Relaxed crystal structures

Cu8HgMn7O16 (P-1), relaxed in r2SCAN+U:
{"group": "P-1", "cell": {"a": 7.364, "b": 7.668, "c": 8.415, "alpha": 64.44, "beta": 83.98, "gamma": 64.01}, "sites": [["Cu", "2i", 0.0441, 0.133, 0.3276], ["Cu", "2i", 0.1856, 0.3918, 0.9258], ["Cu", "2i", 0.3155, 0.6255, 0.5617], ["Cu", "2i", 0.4617, 0.847, 0.1948], ["Hg", "1a", 0, 0, 0], ["Mn", "1f", 0.5, 0, 0.5], ["Mn", "2i", 0.1264, 0.2495, 0.6211], ["Mn", "2i", 0.2481, 0.5015, 0.2531], ["Mn", "2i", 0.3872, 0.7436, 0.8706], ["O", "2i", 0.0415, 0.3275, 0.8169], ["O", "2i", 0.1142, 0.9391, 0.7575], ["O", "2i", 0.1641, 0.5567, 0.4621], ["O", "2i", 0.2121, 0.1995, 0.4105], ["O", "2i", 0.3282, 0.4496, 0.0429], ["O", "2i", 0.3326, 0.7614, 0.0952], ["O", "2i", 0.4155, 0.0574, 0.7079], ["O", "2i", 0.4686, 0.6977, 0.6571]]}

Cu8CoMn7O16 (P-1), relaxed in r2SCAN+U:
{"group": "P-1", "cell": {"a": 7.293, "b": 7.569, "c": 8.329, "alpha": 63.69, "beta": 83.04, "gamma": 63.59}, "sites": [["Cu", "2i", 0.0555, 0.1281, 0.3177], ["Cu", "2i", 0.1865, 0.371, 0.9394], ["Cu", "2i", 0.3136, 0.6251, 0.5617], ["Cu", "2i", 0.4463, 0.8634, 0.1899], ["Co", "1a", 0, 0, 0], ["Mn", "1f", 0.5, 0, 0.5], ["Mn", "2i", 0.124, 0.2451, 0.6268], ["Mn", "2i", 0.2495, 0.5056, 0.2477], ["Mn", "2i", 0.3764, 0.7489, 0.8747], ["O", "2i", 0.0393, 0.2984, 0.8384], ["O", "2i", 0.0957, 0.9445, 0.7763], ["O", "2i", 0.164, 0.5538, 0.4623], ["O", "2i", 0.2103, 0.2005, 0.4106], ["O", "2i", 0.3045, 0.7865, 0.0909], ["O", "2i", 0.3326, 0.4461, 0.0388], ["O", "2i", 0.4154, 0.0546, 0.7111], ["O", "2i", 0.4635, 0.6966, 0.6609]]}

CuMnO2 (C2/m), relaxed in r2SCANh:
{"group": "C2/m", "cell": {"a": 5.601, "b": 2.87, "c": 5.863, "beta": 103.98}, "sites": [["Cu", "2a", 0, 0, 0], ["Mn", "2d", 0, 0.5, 0.5], ["O", "4i", 0.0919, 0, 0.3209]]}

YCu8Mn7O16 (P-1), relaxed in r2SCAN+U:
{"group": "P-1", "cell": {"a": 7.368, "b": 7.671, "c": 8.412, "alpha": 64.97, "beta": 83.9, "gamma": 63.95}, "sites": [["Y", "1a", 0, 0, 0], ["Cu", "2i", 0.0436, 0.134, 0.326], ["Cu", "2i", 0.184, 0.3782, 0.9357], ["Cu", "2i", 0.3164, 0.6226, 0.5618], ["Cu", "2i", 0.4609, 0.8504, 0.1927], ["Mn", "1f", 0.5, 0, 0.5], ["Mn", "2i", 0.1283, 0.2492, 0.6194], ["Mn", "2i", 0.2481, 0.4986, 0.2543], ["Mn", "2i", 0.3906, 0.7425, 0.8689], ["O", "2i", 0.04, 0.3054, 0.8301], ["O", "2i", 0.1117, 0.9341, 0.7679], ["O", "2i", 0.1615, 0.5585, 0.4603], ["O", "2i", 0.2116, 0.197, 0.4124], ["O", "2i", 0.3238, 0.7774, 0.0855], ["O", "2i", 0.3265, 0.4462, 0.0454], ["O", "2i", 0.4145, 0.0595, 0.7051], ["O", "2i", 0.4696, 0.6935, 0.6588]]}

Cu8Mn7SnO16 (P-1), relaxed in r2SCAN+U:
{"group": "P-1", "cell": {"a": 7.36, "b": 7.595, "c": 8.457, "alpha": 64.09, "beta": 83.22, "gamma": 64.24}, "sites": [["Cu", "2i", 0.0614, 0.121, 0.3113], ["Cu", "2i", 0.1782, 0.385, 0.9404], ["Cu", "2i", 0.3189, 0.6356, 0.5452], ["Cu", "2i", 0.4322, 0.8736, 0.1903], ["Mn", "1a", 0, 0, 0], ["Mn", "2i", 0.1166, 0.2537, 0.6302], ["Mn", "2i", 0.2475, 0.5033, 0.2493], ["Mn", "2i", 0.3715, 0.7479, 0.8797], ["Sn", "1f", 0.5, 0, 0.5], ["O", "2i", 0.0382, 0.3125, 0.8343], ["O", "2i", 0.0798, 0.9513, 0.7919], ["O", "2i", 0.1672, 0.5551, 0.4571], ["O", "2i", 0.1984, 0.1953, 0.4198], ["O", "2i", 0.2812, 0.806, 0.0933], ["O", "2i", 0.3294, 0.4486, 0.0442], ["O", "2i", 0.4075, 0.0613, 0.716], ["O", "2i", 0.4666, 0.7095, 0.6479]]}

Cu8MgMn7O16 (P-1), relaxed in r2SCAN+U:
{"group": "P-1", "cell": {"a": 7.287, "b": 7.557, "c": 8.325, "alpha": 63.61, "beta": 82.98, "gamma": 63.6}, "sites": [["Cu", "2i", 0.0542, 0.1291, 0.3177], ["Cu", "2i", 0.1861, 0.3701, 0.9396], ["Cu", "2i", 0.3142, 0.6239, 0.5625], ["Cu", "2i", 0.4468, 0.8631, 0.1897], ["Mg", "1a", 0, 0, 0], ["Mn", "1f", 0.5, 0, 0.5], ["Mn", "2i", 0.1237, 0.2447, 0.6273], ["Mn", "2i", 0.2495, 0.5062, 0.2471], ["Mn", "2i", 0.3757, 0.7492, 0.8753], ["O", "2i", 0.0389, 0.2944, 0.841], ["O", "2i", 0.0942, 0.9436, 0.7792], ["O", "2i", 0.1642, 0.5534, 0.4624], ["O", "2i", 0.2095, 0.2007, 0.411], ["O", "2i", 0.3016, 0.7906, 0.0897], ["O", "2i", 0.3326, 0.4457, 0.0384], ["O", "2i", 0.4154, 0.0547, 0.711], ["O", "2i", 0.464, 0.6957, 0.6616]]}

Cu8Mn7PdO16 (P-1), relaxed in r2SCAN+U:
{"group": "P-1", "cell": {"a": 7.331, "b": 7.664, "c": 8.317, "alpha": 64.64, "beta": 82.9, "gamma": 62.8}, "sites": [["Cu", "2i", 0.0591, 0.1282, 0.3117], ["Cu", "2i", 0.1879, 0.374, 0.9384], ["Cu", "2i", 0.3115, 0.6249, 0.5622], ["Cu", "2i", 0.4397, 0.8739, 0.1849], ["Mn", "1a", 0, 0, 0], ["Mn", "2i", 0.1214, 0.2521, 0.6271], ["Mn", "2i", 0.2505, 0.498, 0.2495], ["Mn", "2i", 0.3734, 0.7502, 0.8764], ["Pd", "1f", 0.5, 0, 0.5], ["O", "2i", 0.0378, 0.305, 0.838], ["O", "2i", 0.0851, 0.9451, 0.7898], ["O", "2i", 0.1663, 0.5538, 0.4594], ["O", "2i", 0.197, 0.208, 0.4113], ["O", "2i", 0.2883, 0.8039, 0.0873], ["O", "2i", 0.3369, 0.4438, 0.0391], ["O", "2i", 0.4069, 0.0555, 0.7219], ["O", "2i", 0.4579, 0.6911, 0.6679]]}

Cu8Mn7FeO16 (P-1), relaxed in r2SCAN+U:
{"group": "P-1", "cell": {"a": 7.305, "b": 7.594, "c": 8.326, "alpha": 64.09, "beta": 82.54, "gamma": 63.16}, "sites": [["Cu", "2i", 0.056, 0.1289, 0.3132], ["Cu", "2i", 0.1873, 0.3749, 0.9386], ["Cu", "2i", 0.3126, 0.637, 0.5543], ["Cu", "2i", 0.4421, 0.8711, 0.1845], ["Mn", "1a", 0, 0, 0], ["Mn", "2i", 0.1227, 0.2519, 0.6261], ["Mn", "2i", 0.2503, 0.4962, 0.2518], ["Mn", "2i", 0.3747, 0.7539, 0.8741], ["Fe", "1f", 0.5, 0, 0.5], ["O", "2i", 0.0375, 0.3073, 0.8361], ["O", "2i", 0.086, 0.9443, 0.7907], ["O", "2i", 0.1669, 0.5568, 0.4594], ["O", "2i", 0.203, 0.1974, 0.4163], ["O", "2i", 0.2896, 0.8027, 0.0864], ["O", "2i", 0.3372, 0.4426, 0.041], ["O", "2i", 0.41, 0.0598, 0.714], ["O", "2i", 0.4602, 0.7119, 0.6548]]}
